Relaxed structures: R-3m NiBr2(0001) on P42/mnm SnO2(100)

5 cells of NiBr2(0001) on 4 of SnO2(100), with [1-100] along [001]; the film is strained by +4.4% and +1.6% in the plane and −3.3% along its normal. The learned potential PET-MAD placed the film on the substrate, for up to three pairs of terminations. DFT then relaxed up to 6 Å on each side of the interface, with the rest of the substrate held and the rest of the film rigid, and the same atoms of each slab alone.

The interface (30 Br, 15 Ni, 64 O and 32 Sn atoms), relaxed in r2SCAN+rVV10:
141
Lattice="-6.4097 0 0 -3.2048 -9.5039 0 0 0 50.4" pbc="T T F"
O -6.411 -7.779 7.194
O -3.206 -7.779 7.194
O -6.411 -3.027 7.194
O -3.206 -3.027 7.194
Sn -8.013 -7.183 8.228
Sn -4.808 -7.183 8.228
Sn -4.808 -2.431 8.228
Sn -1.603 -2.431 8.228
O -6.41 -6.079 9.087
O -3.205 -6.079 9.087
O -6.41 -1.327 9.087
O -3.205 -1.327 9.087
O -8.013 -8.531 9.745
O -4.809 -8.531 9.745
O -4.809 -3.779 9.745
O -1.604 -3.779 9.745
Sn -6.411 -9.499 10.63
Sn -3.206 -9.499 10.63
Sn -6.411 -4.747 10.63
Sn -3.206 -4.747 10.63
O -8.013 -5.681 11.538
O -4.809 -5.681 11.538
O -4.809 -0.93 11.538
O -1.604 -0.93 11.538
O -6.41 -8.053 12.089
O -3.205 -8.053 12.089
O -6.41 -3.301 12.089
O -3.205 -3.301 12.089
Sn -8.012 -7.128 13.002
Sn -4.807 -7.128 13.002
Sn -4.807 -2.376 13.002
Sn -1.602 -2.376 13.002
O -6.41 -6.204 13.925
O -3.205 -6.204 13.925
O -6.41 -1.452 13.925
O -3.205 -1.452 13.925
O -8.012 -8.58 14.454
O -4.807 -8.58 14.454
O -4.807 -3.828 14.454
O -1.602 -3.828 14.454
Sn -6.41 -4.752 15.378
Sn -3.205 -4.752 15.378
Sn -3.205 0 15.378
Sn 0 0 15.378
O -8.012 -5.676 16.301
O -4.807 -5.676 16.301
O -4.807 -0.923 16.301
O -1.602 -0.923 16.301
O -6.41 -8.052 16.83
O -3.205 -8.052 16.83
O -6.41 -3.3 16.83
O -3.205 -3.3 16.83
Sn -8.012 -7.128 17.754
Sn -4.807 -7.128 17.754
Sn -4.807 -2.376 17.754
Sn -1.602 -2.376 17.754
O -6.41 -6.204 18.677
O -3.205 -6.204 18.677
O -6.41 -1.452 18.677
O -3.205 -1.452 18.677
O -8.012 -8.58 19.206
O -4.807 -8.58 19.206
O -4.807 -3.828 19.206
O -1.602 -3.828 19.206
Sn -6.41 -4.752 20.13
Sn -3.205 -4.752 20.13
Sn -3.205 0 20.13
Sn 0 0 20.13
O -8.011 -5.678 21.044
O -4.807 -5.678 21.044
O -4.807 -0.927 21.042
O -1.602 -0.926 21.043
O -6.409 -8.059 21.595
O -3.204 -8.06 21.596
O -6.41 -3.308 21.594
O -3.204 -3.307 21.594
Sn -8.011 -7.122 22.505
Sn -4.806 -7.122 22.505
Sn -4.807 -2.37 22.503
Sn -1.602 -2.37 22.503
O -6.408 -6.151 23.392
O -3.204 -6.149 23.39
O -6.409 -1.396 23.386
O -3.204 -1.4 23.391
O -4.807 -3.697 24.049
O -8.01 -8.45 24.052
O -4.807 -8.449 24.053
O -1.599 -3.697 24.05
Sn -6.407 -4.809 24.907
Sn -3.202 -4.803 24.906
Sn -6.408 -0.056 24.903
Sn -3.203 -0.058 24.909
O -8.012 -5.42 25.933
O -4.801 -5.419 25.934
O -4.808 -0.675 25.931
O -1.598 -0.677 25.93
Br -6.39 -9.146 28.69
Br -3.186 -7.276 28.661
Br -6.391 -5.362 28.719
Br -3.186 -3.46 28.66
Br -6.391 -1.578 28.693
Ni -8.527 -9.166 30.06
Ni -5.316 -7.264 30.073
Ni -2.114 -5.366 30.058
Ni -5.322 -3.463 30.074
Ni -2.111 -1.564 30.058
Br -4.251 -9.168 31.445
Br -7.464 -7.267 31.448
Br -4.242 -5.364 31.445
Br -4.247 -1.562 31.441
Br -7.468 -3.462 31.451
Br -8.5 -9.166 34.643
Br -5.295 -7.265 34.643
Br -2.091 -5.365 34.643
Br -5.295 -3.464 34.643
Br -2.091 -1.563 34.643
Ni -4.227 -9.166 36.015
Ni -7.432 -7.265 36.015
Ni -4.227 -5.365 36.015
Ni -7.432 -3.464 36.015
Ni -4.227 -1.563 36.015
Br -6.364 -9.166 37.388
Br -3.159 -7.265 37.388
Br -6.364 -5.365 37.388
Br -3.159 -3.464 37.388
Br -6.364 -1.563 37.388
Br -4.227 -9.166 40.516
Br -7.432 -7.265 40.516
Br -4.227 -5.365 40.516
Br -7.432 -3.464 40.516
Br -4.227 -1.563 40.516
Ni -6.364 -9.166 41.888
Ni -3.159 -7.265 41.888
Ni -6.364 -5.365 41.888
Ni -3.159 -3.464 41.888
Ni -6.364 -1.563 41.888
Br -8.5 -9.166 43.261
Br -5.295 -7.265 43.261
Br -2.091 -5.365 43.261
Br -5.295 -3.464 43.261
Br -2.091 -1.563 43.261

The strained slab of R-3m NiBr2(0001) alone (30 Br and 15 Ni atoms), relaxed in r2SCAN+rVV10:
45
Lattice="-6.4097 0 0 -3.2048 -9.5039 0 0 0 28" pbc="T T F"
Br -6.386 -9.166 6.755
Br -3.182 -7.266 6.755
Br -6.386 -5.365 6.755
Br -3.182 -3.464 6.755
Br -6.386 -1.563 6.755
Ni -8.523 -9.166 8.127
Ni -5.318 -7.266 8.127
Ni -2.113 -5.365 8.127
Ni -5.318 -3.464 8.127
Ni -2.113 -1.563 8.127
Br -4.25 -9.166 9.5
Br -7.455 -7.266 9.5
Br -4.25 -5.365 9.5
Br -7.455 -3.464 9.5
Br -4.25 -1.563 9.5
Br -8.523 -9.166 12.627
Br -5.318 -7.266 12.627
Br -2.113 -5.365 12.627
Br -5.318 -3.464 12.627
Br -2.113 -1.563 12.627
Ni -4.25 -9.166 14
Ni -7.455 -7.266 14
Ni -4.25 -5.365 14
Ni -7.455 -3.464 14
Ni -4.25 -1.563 14
Br -6.386 -9.166 15.373
Br -3.182 -7.266 15.373
Br -6.386 -5.365 15.373
Br -3.182 -3.464 15.373
Br -6.386 -1.563 15.373
Br -4.25 -9.166 18.5
Br -7.455 -7.266 18.5
Br -4.25 -5.365 18.5
Br -7.455 -3.464 18.5
Br -4.25 -1.563 18.5
Ni -6.386 -9.166 19.873
Ni -3.182 -7.266 19.873
Ni -6.386 -5.365 19.873
Ni -3.182 -3.464 19.873
Ni -6.386 -1.563 19.873
Br -8.523 -9.166 21.245
Br -5.318 -7.266 21.245
Br -2.113 -5.365 21.245
Br -5.318 -3.464 21.245
Br -2.113 -1.563 21.245
